Relaxed structures: P6/mmm ScB2(11-20) on Pm-3n Mo3Ga(100)

4 cells of ScB2(11-20) on 3 of Mo3Ga(100), with [0001] along [011]; the film is strained by −1.1% and −3.9% in the plane and +0.4% along its normal. The learned potential PET-MAD placed the film on the substrate, for up to three pairs of terminations. DFT then relaxed up to 6 Å on each side of the interface, with the rest of the substrate held and the rest of the film rigid, and the same atoms of each slab alone.

The interface (64 B, 15 Ga, 45 Mo and 32 Sc atoms), relaxed in r2SCAN+rVV10:
156
Lattice="4.9352 4.9352 0 -9.8703 4.9352 0 0 0 38.4" pbc="T T F"
Ga -2.473 2.466 7.257
Ga 2.462 2.466 7.257
Ga -2.473 7.401 7.257
Mo -8.643 4.93 7.608
Mo -6.164 4.935 7.608
Mo -3.707 4.93 7.608
Mo -1.229 4.935 7.608
Mo 1.228 4.93 7.608
Mo 3.706 4.935 7.608
Mo -0.003 2.465 8.468
Mo -4.938 7.4 8.468
Mo -0.003 7.4 8.468
Mo -2.468 1.244 9.802
Mo -2.467 3.691 9.801
Mo 2.468 3.691 9.801
Mo -7.403 6.18 9.802
Mo -2.468 6.18 9.802
Mo -2.467 8.626 9.801
Ga 0.001 0 9.901
Ga -4.934 4.935 9.901
Ga 0.001 4.935 9.901
Mo -4.936 2.467 11.014
Mo 0 2.467 11.014
Mo -4.936 7.403 11.014
Ga -2.468 2.468 12.264
Ga 2.468 2.468 12.264
Mo -8.636 4.935 12.264
Mo -6.169 4.935 12.264
Mo -3.701 4.935 12.264
Mo -1.234 4.935 12.264
Mo 1.234 4.935 12.264
Mo 3.701 4.935 12.264
Ga -2.468 7.403 12.264
Mo 0.013 2.459 13.511
Mo -0.003 7.402 13.455
Mo -4.938 7.391 13.572
Mo -7.421 3.749 14.577
Mo -2.456 3.684 14.716
Ga -9.826 4.922 14.741
Ga 0.066 4.921 14.72
Mo -2.463 6.147 14.656
Mo 2.509 6.145 14.702
Mo 2.5 3.693 14.774
Ga -4.945 4.951 14.805
Mo -7.407 6.165 14.754
Mo -4.862 2.463 15.844
Mo -0.068 2.487 15.962
Mo -4.814 7.39 16.108
Ga -2.238 7.697 16.838
Mo -1.359 4.946 16.971
Mo 3.681 4.923 17.045
Ga -7.404 7.289 17.21
Ga -2.616 2.354 17.256
Mo -3.804 4.885 17.303
Mo -8.642 4.905 17.39
Mo -0.297 6.766 18.243
Mo 1.311 4.542 18.25
Mo -0.312 2.38 18.486
Mo -6.057 4.745 18.637
Mo -3.707 7.139 18.748
Sc -5.439 9.133 19.903
B -7.858 4.132 19.999
Sc -1.689 5.251 20.027
Sc -7.848 6.633 20.001
B -1.653 7.806 20.021
Sc -3.98 2.968 20.073
B -4.182 5.348 20.075
B -5.369 6.578 20.133
B 1.968 4.191 20.232
B 0.769 5.444 20.189
B -1.545 2.851 20.301
B -0.378 1.663 20.413
B -8.45 4.725 21.643
Sc -6.003 4.74 21.616
Sc -3.521 7.216 21.632
B -2.257 3.5 21.707
Sc 0.206 3.53 21.734
B 2.639 3.529 21.657
B -3.52 4.739 21.668
B 0.177 6.002 21.68
Sc 2.662 5.978 21.731
B -6.004 7.218 21.654
B -1.057 7.229 21.659
B 0.221 1.013 21.781
Sc -4.137 2.9 23.236
B -7.831 4.116 23.241
B -4.139 5.366 23.236
Sc -1.663 5.373 23.229
Sc -7.825 6.593 23.239
B -5.372 6.597 23.238
B -1.667 7.827 23.246
Sc -5.366 9.053 23.232
B -0.42 1.646 23.312
B -1.662 2.896 23.293
B 2.041 4.135 23.275
B 0.8 5.376 23.277
B -2.284 3.519 24.837
Sc 0.188 3.513 24.828
B 2.658 3.51 24.834
B -8.45 4.744 24.824
Sc -5.987 4.745 24.819
B -3.52 4.749 24.821
B 0.184 5.986 24.837
Sc 2.655 5.98 24.831
B -5.982 7.212 24.823
Sc -3.515 7.214 24.822
B -1.048 7.213 24.825
B 0.19 1.039 24.851
B -0.431 1.662 26.405
Sc -4.133 2.895 26.406
B -1.664 2.896 26.407
B -7.833 4.13 26.407
B 2.037 4.13 26.405
B -4.132 5.363 26.405
Sc -1.665 5.363 26.406
B 0.803 5.364 26.407
Sc -7.834 6.596 26.406
B -5.366 6.597 26.407
B -1.664 7.831 26.405
Sc -5.366 9.064 26.406
B 0.185 1.046 27.964
B -2.282 3.511 27.963
Sc 0.185 3.513 27.985
B 2.653 3.514 27.964
B -8.45 4.745 27.963
Sc -5.984 4.747 27.985
B -3.516 4.747 27.964
B 0.186 5.979 27.963
Sc 2.653 5.98 27.985
B -5.983 7.213 27.963
Sc -3.516 7.214 27.985
B -1.048 7.215 27.964
Sc -4.134 2.896 29.499
Sc -1.667 5.364 29.499
Sc -7.836 6.598 29.499
Sc -5.368 9.065 29.499
B -0.444 1.674 29.557
B -1.652 2.882 29.559
B -7.821 4.116 29.559
B 2.024 4.141 29.557
B 0.816 5.35 29.559
B -4.145 5.375 29.557
B -5.353 6.583 29.559
B -1.678 7.843 29.557
B 0.234 0.998 30.97
B 2.701 3.465 30.97
B -2.331 3.565 30.968
B -3.468 4.699 30.97
B -8.5 4.799 30.968
B 0.136 6.033 30.968
B -1 7.167 30.97
B -6.033 7.266 30.968
Sc 0.186 3.513 31.229
Sc -5.983 4.747 31.229
Sc 2.654 5.981 31.229
Sc -3.515 7.214 31.229

The strained slab of P6/mmm ScB2(11-20) alone (64 B and 32 Sc atoms), relaxed in r2SCAN+rVV10:
96
Lattice="4.9352 4.9352 0 -9.8703 4.9352 0 0 0 25.6" pbc="T T F"
Sc -4.127 2.896 7.133
Sc -1.66 5.364 7.133
Sc -7.828 6.598 7.133
Sc -5.361 9.065 7.133
B -0.477 1.712 7.417
B -1.61 2.848 7.416
B -7.779 4.082 7.416
B 1.991 4.179 7.417
B 0.858 5.315 7.416
B -4.178 5.413 7.417
B -5.311 6.549 7.416
B -1.71 7.881 7.417
B 0.204 1.033 8.837
B -2.29 3.526 8.837
B 2.671 3.501 8.837
B -3.498 4.734 8.837
B -8.459 4.76 8.837
B 0.178 5.994 8.837
B -5.991 7.228 8.837
B -1.03 7.202 8.837
Sc 0.191 3.513 8.887
Sc -5.978 4.747 8.887
Sc 2.658 5.981 8.887
Sc -3.511 7.215 8.887
B -0.426 1.662 10.442
Sc -4.127 2.896 10.408
B -1.66 2.897 10.442
B -7.829 4.131 10.442
B 2.042 4.13 10.442
B -4.128 5.364 10.442
Sc -1.66 5.364 10.408
B 0.808 5.365 10.442
Sc -7.829 6.598 10.408
B -5.361 6.598 10.442
B -1.66 7.831 10.442
Sc -5.361 9.065 10.408
B 0.196 1.043 12.01
B -2.282 3.516 12.011
Sc 0.191 3.514 11.999
B 2.663 3.51 12.01
Sc -5.978 4.747 11.999
B -3.506 4.744 12.01
B -8.451 4.75 12.011
B 0.186 5.984 12.011
Sc 2.658 5.981 11.999
B -5.983 7.218 12.011
Sc -3.511 7.215 11.999
B -1.038 7.212 12.01
B -0.426 1.663 13.583
Sc -4.128 2.896 13.584
B -1.659 2.897 13.584
B -7.828 4.131 13.584
B 2.042 4.131 13.583
B -4.127 5.364 13.583
Sc -1.66 5.364 13.584
B 0.808 5.365 13.584
Sc -7.829 6.597 13.584
B -5.361 6.598 13.584
B -1.66 7.832 13.583
Sc -5.362 9.065 13.584
B 0.19 1.047 15.141
B -2.277 3.512 15.141
B 2.658 3.515 15.141
B -8.446 4.746 15.141
B -3.511 4.748 15.141
B 0.191 5.98 15.141
B -5.978 7.214 15.141
B -1.044 7.216 15.141
Sc 0.19 3.514 15.163
Sc -5.979 4.748 15.163
Sc 2.658 5.981 15.163
Sc -3.511 7.215 15.163
B -0.439 1.675 16.734
Sc -4.129 2.897 16.676
B -1.647 2.883 16.737
B -7.816 4.117 16.737
B 2.029 4.143 16.734
B -4.14 5.376 16.734
Sc -1.662 5.365 16.676
B 0.821 5.351 16.737
Sc -7.831 6.598 16.676
B -5.348 6.585 16.737
B -1.673 7.844 16.734
Sc -5.363 9.066 16.676
B 0.239 0.999 18.148
B 2.706 3.466 18.148
B -2.326 3.566 18.146
B -3.463 4.7 18.148
B -8.495 4.8 18.146
B 0.141 6.034 18.146
B -0.995 7.168 18.148
B -6.028 7.268 18.146
Sc 0.191 3.514 18.407
Sc -5.978 4.748 18.407
Sc 2.658 5.982 18.407
Sc -3.51 7.215 18.407

The interface (64 B, 15 Ga, 45 Mo and 32 Sc atoms), relaxed in r2SCAN+rVV10:
156
Lattice="4.9352 4.9352 0 -9.8703 4.9352 0 0 0 38.4" pbc="T T F"
Mo -0.024 2.463 7.199
Mo -4.959 7.398 7.199
Mo -0.024 7.398 7.199
Ga 0.001 -0.001 8.22
Ga -4.934 4.935 8.22
Ga 0.001 4.934 8.22
Mo -2.464 1.248 8.366
Mo -2.464 3.689 8.365
Mo 2.472 3.689 8.365
Mo -7.399 6.183 8.366
Mo -2.464 6.183 8.366
Mo -2.464 8.624 8.365
Mo -4.933 2.469 9.495
Mo 0.002 2.469 9.495
Mo -4.933 7.404 9.495
Mo -8.643 4.937 10.745
Mo -6.162 4.936 10.741
Mo -3.708 4.937 10.745
Mo -1.227 4.936 10.741
Mo 1.227 4.937 10.745
Mo 3.708 4.936 10.741
Ga -2.465 2.469 10.787
Ga -7.4 7.404 10.787
Ga -2.465 7.404 10.787
Mo -4.933 2.467 12.014
Mo 0.002 2.467 12.014
Mo -4.933 7.402 12.014
Ga 0 0 13.218
Mo -2.468 1.234 13.218
Mo -7.403 3.701 13.218
Mo -2.468 3.701 13.218
Mo 2.468 3.701 13.218
Ga -4.935 4.935 13.218
Ga 0 4.935 13.218
Mo -7.403 6.169 13.218
Mo -2.468 6.169 13.218
Mo -4.935 2.468 14.486
Mo -0.011 2.461 14.497
Mo -4.907 7.413 14.503
Ga -2.473 2.433 15.649
Ga 2.467 2.513 15.61
Mo -8.625 4.956 15.645
Mo -6.158 4.948 15.671
Mo -3.708 4.949 15.657
Mo -1.26 4.938 15.677
Mo 1.209 4.948 15.686
Mo 3.691 4.934 15.702
Ga -2.455 7.438 15.678
Mo -0.016 2.542 16.991
Mo -0.007 7.387 16.955
Mo -4.903 7.465 17.029
Mo -7.102 6.214 17.901
Mo -2.524 3.599 17.961
Ga 0.083 0.129 18.057
Ga -0.121 5.005 18.139
Mo -2.469 6.262 18.069
Mo 2.15 3.594 18.152
Ga -4.849 4.869 18.162
Mo 2.565 6.096 18.229
Mo -7.441 3.722 18.288
Sc -4.553 2.29 19.947
B -0.847 1.008 20.132
B -5.762 5.833 20.136
Sc -5.644 8.328 20.054
B -2.036 2.267 20.155
B 0.613 4.711 20.18
Sc -8.214 5.994 20.212
B -2.073 7.194 20.2
B 1.778 3.507 20.322
Sc -1.93 4.742 20.303
B -4.442 4.774 20.287
B -3.185 8.46 20.335
B -0.187 0.396 21.674
B -2.606 2.875 21.715
Sc -0.139 2.875 21.73
B -3.837 4.106 21.724
B -0.098 5.359 21.705
Sc 2.335 5.363 21.709
B -6.316 6.54 21.707
B -1.367 6.59 21.713
B 2.349 2.863 21.765
Sc -6.315 4.09 21.757
Sc -3.849 6.577 21.751
B -3.872 9.042 21.751
B -0.772 1.022 23.288
Sc -4.454 2.257 23.28
B -1.993 2.257 23.3
B 1.717 3.487 23.323
B -4.459 4.713 23.311
Sc -1.978 4.724 23.29
B 0.5 4.734 23.297
B -5.689 5.948 23.302
Sc -8.168 5.957 23.299
B -1.982 7.2 23.309
Sc -5.693 8.415 23.294
B -3.238 8.424 23.322
B -0.139 0.402 24.872
B -2.608 2.873 24.874
Sc -0.138 2.871 24.872
B 2.331 2.873 24.883
Sc -6.307 4.109 24.878
B -3.838 4.101 24.879
B -0.134 5.346 24.87
Sc 2.332 5.341 24.878
B -6.31 6.575 24.875
Sc -3.84 6.568 24.876
B -1.37 6.577 24.872
B -3.845 9.04 24.884
B -0.755 1.022 26.451
Sc -4.457 2.255 26.452
B -1.989 2.256 26.453
B 1.713 3.489 26.451
B -4.456 4.723 26.451
Sc -1.989 4.723 26.452
B 0.479 4.723 26.453
Sc -8.158 5.956 26.452
B -5.69 5.957 26.453
B -1.989 7.191 26.451
Sc -5.691 8.424 26.452
B -3.222 8.425 26.453
B -0.139 0.406 28.009
B -2.606 2.871 28.009
Sc -0.139 2.873 28.031
B 2.329 2.874 28.009
Sc -6.308 4.106 28.031
B -3.84 4.107 28.009
B -0.138 5.339 28.009
Sc 2.328 5.34 28.031
B -6.307 6.572 28.009
Sc -3.84 6.574 28.031
B -1.373 6.575 28.009
B -3.84 9.04 28.009
Sc -4.459 2.256 29.544
Sc -1.991 4.724 29.544
Sc -8.16 5.957 29.544
Sc -5.692 8.425 29.544
B -0.768 1.034 29.602
B -1.976 2.242 29.605
B 1.699 3.501 29.602
B -4.47 4.735 29.602
B 0.492 4.71 29.605
B -5.677 5.943 29.605
B -2.002 7.203 29.602
B -3.21 8.411 29.605
B -0.091 0.357 31.016
B 2.377 2.825 31.016
B -2.656 2.925 31.014
B -3.792 4.059 31.016
B -0.188 5.393 31.014
B -1.324 6.526 31.016
B -6.357 6.626 31.014
B -3.889 9.094 31.014
Sc -0.138 2.873 31.275
Sc -6.307 4.107 31.275
Sc 2.329 5.341 31.275
Sc -3.84 6.574 31.275
